Relaxed crystal structures

Th5Si4 (Pnma), relaxed in r2SCAN:
{"group": "Pnma", "cell": {"a": 7.839, "b": 15.109, "c": 7.869}, "sites": [["Th", "4c", 0.3696, 0.25, 0.0029], ["Th", "8d", 0.0458, 0.107, 0.1854], ["Th", "8d", 0.192, 0.1201, 0.6796], ["Si", "4c", 0.2519, 0.25, 0.3773], ["Si", "4c", 0.9856, 0.25, 0.8936], ["Si", "8d", 0.3671, 0.0452, 0.9813]]}

Lu5Si4 (Pnma), relaxed in r2SCAN:
{"group": "Pnma", "cell": {"a": 7.189, "b": 14.121, "c": 7.486}, "sites": [["Lu", "4c", 0.3436, 0.25, 0.01], ["Lu", "8d", 0.0192, 0.0971, 0.18], ["Lu", "8d", 0.1752, 0.1242, 0.6787], ["Si", "4c", 0.2221, 0.25, 0.3683], ["Si", "4c", 0.9728, 0.25, 0.8949], ["Si", "8d", 0.3444, 0.0389, 0.9694]]}

Lu5Si4 (P21/c), relaxed in r2SCAN:
{"group": "P2_1/c", "cell": {"a": 14.175, "b": 7.448, "c": 7.281, "beta": 93.66}, "sites": [["Lu", "4e", 0.7464, 0.0032, 0.3215], ["Lu", "4e", 0.9004, 0.181, 0.0167], ["Lu", "4e", 0.6008, 0.1795, 0.9882], ["Lu", "4e", 0.8772, 0.6777, 0.169], ["Lu", "4e", 0.6204, 0.665, 0.1393], ["Si", "4e", 0.7522, 0.3677, 0.2034], ["Si", "4e", 0.7516, 0.8899, 0.9506], ["Si", "4e", 0.9595, 0.9712, 0.3485], ["Si", "4e", 0.5423, 0.9668, 0.2913]]}
